Relaxed structures from a DFT study of one Au atom on free-standing monolayer 1T-ZrS2 with one S vacancy in the upper face

They can include metastable forms and reference structures, such as a clean host or a free molecule. Learned potentials proposed many of the starting structures, and made any amorphous part.

A slab (AuS31Zr16, net moment 1 μB), relaxed in r2SCAN+rVV10:
48
Lattice="14.7135 0 0 -7.3568 12.7423 0 0 0 17" pbc="T T F"
Au 12.589 1.233 5.934
S 10.587 2.384 7.797
S 0.184 2.145 7.864
S 5.592 11.513 7.861
S 3.873 2.227 7.964
S -1.871 5.342 8.003
S 1.912 5.322 8.038
S 7.365 8.274 7.961
S 3.704 8.426 8.037
S -0.006 8.499 8.037
S 1.795 11.693 8.003
S 7.288 2.173 8.141
S 9.119 5.345 8.141
S -3.716 8.488 8.111
S -5.57 11.712 8.099
S -1.851 11.718 8.112
S 5.553 5.289 8.159
Zr 12.645 1.195 8.544
Zr 2.117 1.232 9.205
Zr 7.349 10.294 9.201
Zr -0.004 4.238 9.376
Zr 3.684 10.628 9.374
Zr 9.192 1.078 9.5
Zr 11.019 4.244 9.5
Zr -1.842 7.423 9.472
Zr 1.822 7.444 9.468
Zr -3.68 10.621 9.53
Zr 0.007 10.627 9.473
Zr 5.611 1.065 9.644
Zr 3.702 4.324 9.588
Zr 5.463 7.375 9.587
Zr 9.241 7.351 9.643
Zr 7.366 4.243 9.678
S 11.276 0.12 10.542
S 12.891 2.919 10.544
S 1.793 3.101 10.849
S 5.57 9.641 10.846
S 3.577 0.059 10.901
S 0.004 6.311 10.883
S -1.836 9.555 10.934
S 1.895 9.584 10.882
S 9.093 9.617 10.899
S 9.243 3.159 11.022
S -3.639 6.344 11.014
S 3.635 6.398 11.042
S 0.044 12.723 11.015
S 5.488 3.196 11.066
S 7.333 6.393 11.065

A slab (AuS31Zr16, net moment 1 μB), relaxed in r2SCAN+rVV10:
48
Lattice="14.7135 0 0 -7.3568 12.7423 0 0 0 17" pbc="T T F"
S -0.003 2.139 6.978
S 3.777 2.182 7.003
S 10.933 2.183 7.004
S 7.355 8.382 7.005
S -5.509 11.675 6.979
S 5.503 11.675 6.98
S 7.354 2.143 7.144
S -1.87 5.311 7.079
S 1.865 5.311 7.078
S 5.531 5.302 7.143
S 9.178 5.303 7.144
S -3.695 8.471 7.079
S -0.002 8.496 7.054
S 3.69 8.472 7.079
S -1.828 11.707 7.079
S 1.823 11.707 7.079
Zr 1.948 1.128 8.275
Zr 12.761 1.128 8.278
Zr 7.355 10.491 8.28
Zr 0 4.256 8.464
Zr -1.834 7.439 8.513
Zr 1.83 7.441 8.513
Zr -3.675 10.615 8.464
Zr -0.001 10.61 8.511
Zr 3.673 10.617 8.466
Zr 5.541 1.053 8.572
Zr 9.166 1.054 8.571
Zr 7.356 4.245 8.642
Zr 3.684 4.277 8.568
Zr 11.028 4.276 8.569
Zr 5.495 7.414 8.569
Zr 9.213 7.412 8.573
S 3.589 0.018 9.895
S 11.12 0.018 9.897
S 1.807 3.103 9.895
S 12.901 3.104 9.896
S -0.002 6.344 9.94
S -1.865 9.572 9.941
S 1.861 9.572 9.941
S 5.572 9.625 9.897
S 9.137 9.626 9.897
Au -0.002 0.004 10.003
S 5.494 3.176 10.021
S 9.215 3.175 10.022
S -3.66 6.383 10.02
S 3.657 6.383 10.019
S 7.354 6.397 10.022
S -0.002 12.72 10.019

A slab (AuS31Zr16, net moment 1 μB), relaxed in r2SCAN+rVV10:
48
Lattice="14.7135 0 0 -7.3568 12.7423 0 0 0 17" pbc="T T F"
S -5.246 11.525 6.834
S -0.008 2.442 6.86
S 5.237 11.526 6.856
S 3.876 2.23 7.014
S 10.846 2.232 7.02
S 7.363 8.267 7.013
Au -7.353 12.738 7.145
S 5.563 5.281 7.229
S -1.906 5.361 7.216
S 1.902 5.366 7.21
S -3.663 8.4 7.204
S 3.657 8.411 7.211
S -1.75 11.716 7.202
S 1.76 11.711 7.214
S 7.367 2.162 7.258
S 9.167 5.279 7.254
S 0.002 8.493 7.251
Zr 2.107 1.238 8.283
Zr 12.605 1.22 8.282
Zr 7.339 10.297 8.282
Zr 0.01 4.272 8.522
Zr -3.663 10.612 8.487
Zr 3.661 10.599 8.519
Zr 9.128 1.044 8.691
Zr 5.576 1.054 8.684
Zr 3.713 4.317 8.677
Zr 11.016 4.316 8.693
Zr 1.822 7.442 8.724
Zr 5.474 7.367 8.673
Zr 9.233 7.385 8.681
Zr -1.819 7.46 8.702
Zr -0.013 10.586 8.704
Zr 7.351 4.249 8.804
S 11.156 0.05 9.94
S 3.553 0.051 9.926
S 12.891 3.057 9.943
S 9.09 9.64 9.925
S 1.815 3.062 9.954
S 5.611 9.639 9.951
S -0.009 6.31 10.104
S 7.35 6.417 10.145
S -1.91 9.598 10.112
S 1.889 9.597 10.106
S 7.35 0.019 10.166
S 5.476 3.169 10.152
S 9.223 3.169 10.154
S 3.672 6.378 10.166
S 11.016 6.371 10.166

A slab (S31Zr16), relaxed in r2SCAN+rVV10:
47
Lattice="14.7135 0 0 -7.3568 12.7423 0 0 0 17" pbc="T T F"
S 3.795 2.223 6.93
S 10.821 2.223 6.928
S 7.307 8.306 6.928
S -0.05 2.067 7.094
S 7.305 2.156 7.137
S -1.903 5.318 7.105
S 1.805 5.317 7.105
S 5.491 5.298 7.138
S 9.12 5.298 7.134
S -3.731 8.484 7.105
S -0.05 8.498 7.079
S 3.63 8.481 7.104
S -5.62 11.714 7.094
S -1.878 11.694 7.105
S 1.776 11.693 7.104
S 5.52 11.714 7.093
Zr 2.064 1.224 8.217
Zr 12.547 1.224 8.22
Zr 7.305 10.303 8.218
Zr -0.05 4.252 8.524
Zr -1.886 7.438 8.525
Zr 1.782 7.439 8.527
Zr -3.729 10.621 8.525
Zr -0.052 10.616 8.526
Zr 3.625 10.62 8.52
Zr 5.542 1.059 8.591
Zr 9.069 1.059 8.587
Zr 3.66 4.319 8.591
Zr 7.307 4.25 8.64
Zr 10.951 4.319 8.587
Zr 5.424 7.373 8.589
Zr 9.188 7.373 8.588
S 3.538 0.051 9.89
S 11.073 0.05 9.888
S 1.785 3.087 9.889
S 12.826 3.087 9.89
S 5.553 9.614 9.888
S 9.058 9.613 9.89
S 5.455 3.182 10.036
S 9.157 3.181 10.032
S -0.052 6.35 9.974
S 7.306 6.388 10.033
S -1.911 9.571 9.974
S 1.809 9.572 9.974
S 3.614 6.383 10.072
S 10.998 6.381 10.071
S -0.049 12.729 10.072
